Relaxed surfaces of Cd2In2Te5 (C2)

Miller indices refer to the conventional cell with roughly a = 14.1 Å, b = 6.3 Å, c = 10.0 Å, beta = 135.0°. A slab's termination, or an adsorbate's site, needn't be the most stable one. Unless it was free, the lattice is the bulk crystal's, which may come from another functional.

A (001) slab with O added as an adsorbate (4 Cd, 4 In, 1 O and 10 Te atoms), relaxed in r2SCAN+rVV10 with the first 13 atoms held:
19
Lattice="6.3032 0 0 3.1516 7.0538 0 0 0 27.3417" pbc="T T F"
Te 7.85 5.12 5.758
Te 1.716 0.646 7.204
Cd 6.707 3.107 7.158
In 2.917 5.801 7.987
Te 4.585 3.607 8.933
In 2.998 1.316 9.61
Te 8.036 6.478 10.451
Cd 6.373 4.288 11.139
Te 1.37 1.895 11.774
Te 4.521 5.159 13.068
Cd 3.221 2.766 13.703
Te 4.884 0.576 14.391
In 6.15 5.738 15.232
Te 1.562 3.388 15.944
O 4.875 1.456 16.171
In 6.508 1.298 17.486
Cd 3.838 3.393 17.551
Te 5.042 6.149 17.714
Te 5.186 2.264 19.623

A (001) slab with O added as an adsorbate (4 Cd, 4 In, 1 O and 10 Te atoms), relaxed in r2SCAN+rVV10 with the first 13 atoms held:
19
Lattice="6.3032 0 0 3.1516 7.0538 0 0 0 27.3417" pbc="T T F"
Te 7.85 5.12 5.758
Te 1.716 0.646 7.204
Cd 6.707 3.107 7.158
In 2.917 5.801 7.987
Te 4.585 3.607 8.933
In 2.998 1.316 9.61
Te 8.036 6.478 10.451
Cd 6.373 4.288 11.139
Te 1.37 1.895 11.774
Te 4.521 5.159 13.068
Cd 3.221 2.766 13.703
Te 4.884 0.576 14.391
In 6.15 5.738 15.232
Te 7.434 3.235 15.725
In 6.068 0.779 16.881
O 3.433 5.763 17.277
Cd 3.179 3.688 17.493
Te 5.321 6.645 17.863
Te 4.338 1.624 18.852

A (001) slab with O added as an adsorbate (4 Cd, 4 In, 1 O and 10 Te atoms), relaxed in r2SCAN+rVV10 with the first 13 atoms held:
19
Lattice="6.3032 0 0 3.1516 7.0538 0 0 0 27.3417" pbc="T T F"
Te 7.85 5.12 5.758
Te 1.716 0.646 7.204
Cd 6.707 3.107 7.158
In 2.917 5.801 7.987
Te 4.585 3.607 8.933
In 2.998 1.316 9.61
Te 8.036 6.478 10.451
Cd 6.373 4.288 11.139
Te 1.37 1.895 11.774
Te 4.521 5.159 13.068
Cd 3.221 2.766 13.703
Te 4.884 0.576 14.391
In 6.15 5.738 15.232
Te 7.705 3.446 15.85
In 6.126 1.217 16.853
Te 4.982 6.412 17.697
Cd 3.307 4.263 17.756
O 3.173 2.401 18.688
Te 4.878 1.641 19.252

A (001) slab with S added as an adsorbate (4 Cd, 4 In, 1 S and 10 Te atoms), relaxed in r2SCAN+rVV10 with the first 13 atoms held:
19
Lattice="6.3032 0 0 3.1516 7.0538 0 0 0 27.3417" pbc="T T F"
Te 7.85 5.12 5.758
Te 1.716 0.646 7.204
Cd 6.707 3.107 7.158
In 2.917 5.801 7.987
Te 4.585 3.607 8.933
In 2.998 1.316 9.61
Te 8.036 6.478 10.451
Cd 6.373 4.288 11.139
Te 1.37 1.895 11.774
Te 4.521 5.159 13.068
Cd 3.221 2.766 13.703
Te 4.884 0.576 14.391
In 6.15 5.738 15.232
Te 7.865 3.516 15.838
In 6.228 1.371 16.72
Te 4.803 6.417 17.639
Cd 3.036 4.078 18.242
Te 5.388 2.555 19.174
S 7.088 4.214 19.528

A (001) slab with S added as an adsorbate (4 Cd, 4 In, 1 S and 10 Te atoms), relaxed in r2SCAN+rVV10 with the first 13 atoms held:
19
Lattice="6.3032 0 0 3.1516 7.0538 0 0 0 27.3417" pbc="T T F"
Te 7.85 5.12 5.758
Te 1.716 0.646 7.204
Cd 6.707 3.107 7.158
In 2.917 5.801 7.987
Te 4.585 3.607 8.933
In 2.998 1.316 9.61
Te 8.036 6.478 10.451
Cd 6.373 4.288 11.139
Te 1.37 1.895 11.774
Te 4.521 5.159 13.068
Cd 3.221 2.766 13.703
Te 4.884 0.576 14.391
In 6.15 5.738 15.232
Te 7.544 3.341 15.856
In 5.763 0.249 17.082
S 2.154 4.71 17.637
Te 5.323 6.696 17.689
Cd 4.604 4.021 18.169
Te 5.238 1.704 19.337

A (001) slab with S added as an adsorbate (4 Cd, 4 In, 1 S and 10 Te atoms), relaxed in r2SCAN+rVV10 with the first 13 atoms held:
19
Lattice="6.3032 0 0 3.1516 7.0538 0 0 0 27.3417" pbc="T T F"
Te 7.85 5.12 5.758
Te 1.716 0.646 7.204
Cd 6.707 3.107 7.158
In 2.917 5.801 7.987
Te 4.585 3.607 8.933
In 2.998 1.316 9.61
Te 8.036 6.478 10.451
Cd 6.373 4.288 11.139
Te 1.37 1.895 11.774
Te 4.521 5.159 13.068
Cd 3.221 2.766 13.703
Te 4.884 0.576 14.391
In 6.15 5.738 15.232
Te 7.775 3.49 16.015
In 6.157 1.278 16.798
Te 4.894 6.441 17.595
Cd 3.165 4.278 18.12
S 4.664 1.018 18.703
Te 4.468 2.972 20.098

A (001) slab with S added as an adsorbate (4 Cd, 4 In, 1 S and 10 Te atoms, net moment 1.3 μB), relaxed in r2SCAN+rVV10 with the first 13 atoms held:
19
Lattice="6.3032 0 0 3.1516 7.0538 0 0 0 27.3417" pbc="T T F"
Te 7.85 5.12 5.758
Te 1.716 0.646 7.204
Cd 6.707 3.107 7.158
In 2.917 5.801 7.987
Te 4.585 3.607 8.933
In 2.998 1.316 9.61
Te 8.036 6.478 10.451
Cd 6.373 4.288 11.139
Te 1.37 1.895 11.774
Te 4.521 5.159 13.068
Cd 3.221 2.766 13.703
Te 4.884 0.576 14.391
In 6.15 5.738 15.232
Te 7.616 3.339 15.771
In 5.735 1.287 16.996
Te 5.131 6.593 17.732
Cd 2.746 4.461 17.857
S 7.825 6.558 18.467
Te 4.938 3.199 18.93

A (001) slab (4 Cd, 4 In and 10 Te atoms), relaxed in r2SCAN+rVV10 with the first 13 atoms held:
18
Lattice="6.3032 0 0 3.1516 7.0538 0 0 0 27.3417" pbc="T T F"
Te 7.85 5.12 5.758
Te 1.716 0.646 7.204
Cd 6.707 3.107 7.158
In 2.917 5.801 7.987
Te 4.585 3.607 8.933
In 2.998 1.316 9.61
Te 8.036 6.478 10.451
Cd 6.373 4.288 11.139
Te 1.37 1.895 11.774
Te 4.521 5.159 13.068
Cd 3.221 2.766 13.703
Te 4.884 0.576 14.391
In 6.15 5.738 15.232
Te 7.732 3.44 15.901
In 6.062 1.253 16.859
Te 4.853 6.402 17.632
Cd 3.544 3.935 17.684
Te 4.713 1.943 19.095
